Relaxed crystal structures

Ti2Sn3O10 (P42/mnm), relaxed in r2SCAN:
{"group": "P4_2/mnm", "cell": {"a": 4.689, "c": 15.578}, "sites": [["Sn", "2a", 0, 0, 0], ["Ti", "4e", 0, 0, 0.2027], ["Sn", "4e", 0, 0, 0.3964], ["O", "4f", 0.306, 0.306, 0], ["O", "8j", 0.3008, 0.3008, 0.2057], ["O", "8j", 0.309, 0.309, 0.3949]]}
